Relaxed structures from a DFT study of gaseous CF3CH=CF2; name: 1,1,3,3,3-pentafluoropropene

They can include metastable forms and fragments. An ion may have rearranged or come apart. Learned potentials proposed many of the starting structures.

The neutral form of the molecule with SMILES FC(F)=CC(F)(F)F (3 C, 5 F and 1 H atoms, singlet), relaxed in ωB97X-D3(BJ):
9
pbc="F F F"
F 2.52 -0.518 -0.167
C 1.371 0.065 0.099
F 1.575 1.193 0.729
C 0.208 -0.458 -0.244
C -1.13 0.145 0.028
F -1.072 1.309 0.687
F -1.89 -0.695 0.758
F -1.795 0.363 -1.124
H 0.211 -1.404 -0.766

The cation of the molecule with SMILES FC(F)=CC(F)(F)F (3 C, 5 F and 1 H atoms, charge +1, doublet), relaxed in ωB97X-D3(BJ):
9
pbc="F F F"
F 2.302 -0.003 -1.099
C 1.354 -0.21 -0.296
F 1.64 -0.903 0.712
C 0.058 0.311 -0.534
C -1.081 0.04 0.452
F -2.172 0.649 0.042
F -1.276 -1.275 0.507
F -0.719 0.491 1.649
H -0.105 0.899 -1.433

The anion of the molecule with SMILES FC(F)=CC(F)(F)F (3 C, 5 F and 1 H atoms, charge -1, doublet), relaxed in ωB97X-D3(BJ):
9
pbc="F F F"
F 1.947 -0.461 0.916
C 1.325 -0.381 -0.321
F 2.299 0.032 -1.215
C 0.125 0.383 -0.407
C -1.034 0.03 0.385
F -2.047 0.946 0.246
F -1.681 -1.181 0.079
F -0.808 -0.089 1.724
H -0.127 0.72 -1.407

The neutral form of the molecule with SMILES F[C](F)C=C(F)F (3 C, 4 F and 1 H atoms, doublet), relaxed in ωB97X-D3(BJ):
8
pbc="F F F"
F -1.48 1.317 0.382
C -1.222 0.051 0.117
F -2.325 -0.677 0.076
C 0.023 -0.478 -0.095
C 1.21 0.206 -0.069
F 1.343 1.496 0.169
F 2.377 -0.378 -0.277
H 0.074 -1.538 -0.303

The cation of the molecule with SMILES F[C](F)C=C(F)F (3 C, 4 F and 1 H atoms, charge +1, singlet), relaxed in ωB97X-D3(BJ):
8
pbc="F F F"
F -1.168 1.485 0.409
C -1.178 0.242 0.15
F -2.337 -0.268 0.137
C -0.055 -0.518 -0.101
C 1.207 0.037 -0.094
F 1.461 1.258 0.141
F 2.236 -0.662 -0.332
H -0.167 -1.574 -0.311

The anion of the molecule with SMILES F[C](F)C=C(F)F (3 C, 4 F and 1 H atoms, charge -1, singlet), relaxed in ωB97X-D3(BJ):
8
pbc="F F F"
F -1.547 1.283 0.369
C -1.177 0.037 0.051
F -2.309 -0.705 -0.086
C 0.048 -0.461 0.013
C 1.338 0.162 0.392
F 1.265 1.544 0.05
F 2.283 -0.338 -0.581
H 0.1 -1.522 -0.208

The neutral form of the molecule with SMILES F/[C]=C/C(F)(F)F (3 C, 4 F and 1 H atoms, doublet), relaxed in ωB97X-D3(BJ):
8
pbc="F F F"
F 2.674 0.643 0.072
C 1.383 0.692 -0.054
C 0.492 -0.26 0.101
C -0.97 -0.003 -0.081
F -1.235 1.272 -0.397
F -1.48 -0.78 -1.056
F -1.653 -0.295 1.042
H 0.788 -1.269 0.372

The anion of the molecule with SMILES F/[C]=C/C(F)(F)F (3 C, 4 F and 1 H atoms, charge -1, singlet), relaxed in ωB97X-D3(BJ):
8
pbc="F F F"
F 2.586 0.523 0.659
C 1.322 0.946 0.153
C 0.496 -0.126 0.189
C -0.898 -0.047 -0.265
F -1.304 1.155 -0.71
F -1.185 -0.933 -1.287
F -1.807 -0.404 0.712
H 0.79 -1.113 0.549
